Relaxed structures: Al0.1875Ga0.8125N/In0.125Ga0.875N on In0.125Ga0.875N(0001)

Each layer is strained to the substrate's lattice, and an alloy is one quasirandom cell.

Bulk Al0.1875Ga0.8125N, strained in its (0001) plane (Al0.1875Ga0.8125N), relaxed in r2SCAN+rVV10:
{"group": "Cm", "cell": {"a": 11.179, "b": 6.454, "c": 10.197, "beta": 90.0}, "sites": [["Al", "2a", 0.1665, 0, 0.1231], ["Al", "2a", 0.1668, 0.5, 0.1242], ["Al", "2a", 0.3328, 0.5, 0.3721], ["Ga", "2a", 0.1665, 0, 0.6234], ["Ga", "2a", 0.1671, 0.5, 0.6224], ["Ga", "2a", 0.3328, 0, 0.3723], ["Ga", "2a", 0.3331, 0.5, 0.8745], ["Ga", "2a", 0.3333, 0, 0.8743], ["Ga", "4b", 0.0835, 0.2503, 0.8753], ["Ga", "4b", 0.0839, 0.25, 0.3712], ["Ga", "4b", 0.4165, 0.2504, 0.1241], ["Ga", "4b", 0.4165, 0.251, 0.6222], ["N", "2a", 0.1664, 0, 0.8151], ["N", "2a", 0.1666, 0.5, 0.8142], ["N", "2a", 0.1667, 0, 0.3088], ["N", "2a", 0.1705, 0.5, 0.3107], ["N", "2a", 0.3295, 0.5, 0.0659], ["N", "2a", 0.3299, 0, 0.0664], ["N", "2a", 0.3331, 0.5, 0.5586], ["N", "2a", 0.3331, 0, 0.564], ["N", "4b", 0.0835, 0.25, 0.563], ["N", "4b", 0.0869, 0.2504, 0.0684], ["N", "4b", 0.4148, 0.2555, 0.3159], ["N", "4b", 0.4169, 0.2504, 0.8147]]}

A superlattice of the two layers (6 Al, 38 Ga, 4 In and 48 N atoms), relaxed in r2SCAN:
96
Lattice="6.454 0 0 -3.227 5.5893 0 0 0 31.0464" pbc="T T T"
N 3.227 3.684 0.622
N 1.623 0.963 0.681
N 4.832 0.963 0.681
N 0 3.691 0.82
Al 0 1.845 1.27
Al 3.227 1.865 1.255
Ga -1.633 4.659 1.297
Ga 1.633 4.659 1.297
N 0 1.843 3.159
N 3.227 1.907 3.162
N -1.661 4.636 3.242
N 1.661 4.636 3.242
Ga 1.616 0.935 3.802
Ga 4.838 0.935 3.802
Ga 0 3.711 3.789
Al 3.227 3.714 3.819
N 0 3.718 5.746
N 3.227 3.716 5.711
N 1.616 0.931 5.751
N 4.838 0.931 5.751
Ga 0 1.858 6.362
Ga 3.227 1.862 6.361
Ga -1.617 4.651 6.352
Ga 1.616 4.651 6.352
N 0 1.858 8.313
N 3.227 1.858 8.31
N -1.613 4.658 8.311
N 1.613 4.658 8.311
Ga 1.613 0.931 8.934
Ga 4.841 0.931 8.934
Ga 0 3.722 8.925
Ga 3.227 3.722 8.917
N 1.613 0.971 10.898
N 4.841 0.971 10.898
N 0 3.684 10.879
N 3.227 3.684 10.859
Al 0 1.862 11.469
Al 3.227 1.868 11.453
Ga -1.619 4.653 11.462
Ga 1.619 4.653 11.462
N 3.227 1.917 13.341
N 0 1.867 13.367
N -1.656 4.634 13.409
N 1.655 4.634 13.409
Ga 1.635 0.933 13.967
Ga 4.819 0.933 13.967
Ga 0 3.743 13.995
Al 3.227 3.716 13.997
N 1.719 0.887 15.898
N 4.735 0.887 15.898
N 3.227 3.716 15.908
N 0 3.839 15.939
In 0 1.848 16.598
Ga 3.227 1.863 16.594
Ga -1.629 4.673 16.561
Ga 1.629 4.673 16.561
N -1.713 4.723 18.517
N 1.713 4.723 18.517
N 3.227 1.865 18.589
N 0 1.761 18.708
Ga 3.227 3.741 19.209
Ga 1.62 0.921 19.26
Ga 4.834 0.921 19.26
In 0 3.766 19.269
N 1.62 0.92 21.231
N 4.834 0.921 21.231
N 3.227 3.729 21.19
N 0 3.728 21.391
Ga 3.227 1.87 21.839
Ga 0 1.842 21.883
Ga -1.633 4.658 21.888
Ga 1.633 4.658 21.888
N 3.227 1.876 23.794
N -1.631 4.656 23.835
N 1.631 4.656 23.835
N 0 1.855 23.856
Ga 1.636 0.927 24.435
Ga 4.818 0.927 24.436
Ga 0 3.745 24.435
Ga 3.227 3.718 24.47
N 1.72 0.886 26.37
N 4.734 0.886 26.37
N 3.227 3.717 26.435
N 0 3.841 26.394
Ga -1.621 4.677 27.044
Ga 1.621 4.677 27.044
In 0 1.851 27.066
Ga 3.227 1.853 27.08
N -1.711 4.727 29.002
N 1.711 4.727 29.002
N 3.227 1.862 29.068
N 0 1.76 29.18
Ga 1.621 0.926 29.748
Ga 4.833 0.926 29.748
Ga 3.227 3.738 29.686
In 0 3.765 29.746

A superlattice of the two layers (4 Al, 41 Ga, 3 In and 48 N atoms), relaxed in r2SCAN:
96
Lattice="6.454 0 0 -3.227 5.5893 0 0 0 31.0464" pbc="T T T"
N 0 1.846 0.637
N 3.227 1.905 0.64
N -1.662 4.636 0.667
N 1.662 4.636 0.667
Ga 0 3.721 1.233
Ga 1.616 0.928 1.252
Ga 4.838 0.928 1.252
Al 3.227 3.72 1.262
N 1.616 0.929 3.203
N 4.838 0.929 3.203
N 0 3.722 3.194
N 3.227 3.72 3.158
Ga 0 1.86 3.814
Ga 3.227 1.864 3.813
Ga -1.617 4.651 3.809
Ga 1.617 4.651 3.809
N 0 1.859 5.768
N 3.227 1.861 5.765
N -1.615 4.658 5.768
N 1.615 4.658 5.768
Ga 1.614 0.932 6.391
Ga 4.84 0.932 6.391
Ga 0 3.724 6.381
Ga 3.227 3.723 6.382
N 0 3.687 8.335
N 3.227 3.686 8.33
N 1.615 0.972 8.355
N 4.839 0.972 8.355
Al 0 1.863 8.917
Al 3.227 1.865 8.921
Ga -1.615 4.656 8.931
Ga 1.615 4.656 8.931
N 0 1.867 10.806
N 3.227 1.908 10.813
N -1.648 4.639 10.882
N 1.648 4.639 10.882
Ga 1.619 0.944 11.44
Ga 4.835 0.944 11.44
Al 3.227 3.717 11.449
Ga 0 3.722 11.469
N 3.227 3.714 13.341
N 1.622 0.941 13.389
N 4.832 0.941 13.389
N 0 3.724 13.43
Ga 0 1.842 14.007
Ga 3.227 1.87 14.028
Ga -1.638 4.667 13.994
Ga 1.637 4.667 13.994
N 0 1.75 15.944
N -1.713 4.714 15.935
N 1.713 4.714 15.935
N 3.227 1.864 16.001
Ga 1.603 0.926 16.62
Ga 4.851 0.926 16.62
In 0 3.729 16.631
Ga 3.227 3.737 16.618
N 1.609 0.931 18.596
N 4.845 0.931 18.596
N 3.227 3.73 18.585
N 0 3.725 18.757
Ga 3.227 1.867 19.21
Ga 0 1.848 19.275
Ga -1.632 4.665 19.257
Ga 1.632 4.665 19.257
N 0 1.857 21.241
N 3.227 1.872 21.167
N -1.629 4.66 21.205
N 1.629 4.66 21.205
Ga 1.637 0.927 21.814
Ga 4.817 0.927 21.814
Ga 0 3.748 21.81
Ga 3.227 3.719 21.838
N 1.72 0.886 23.749
N 4.734 0.886 23.749
N 3.227 3.716 23.804
N 0 3.84 23.767
In 0 1.852 24.445
Ga -1.621 4.674 24.417
Ga 1.621 4.674 24.417
Ga 3.227 1.855 24.456
N 3.227 1.862 26.448
N -1.709 4.721 26.373
N 1.709 4.721 26.373
N 0 1.76 26.561
Ga 1.622 0.919 27.118
Ga 4.833 0.919 27.118
Ga 3.227 3.74 27.064
In 0 3.763 27.136
N 1.625 0.917 29.091
N 4.83 0.917 29.091
N 3.227 3.726 29.05
N 0 3.73 29.258
Ga 0 1.838 29.73
Ga 3.227 1.867 29.715
Ga -1.635 4.657 29.757
Ga 1.635 4.658 29.757
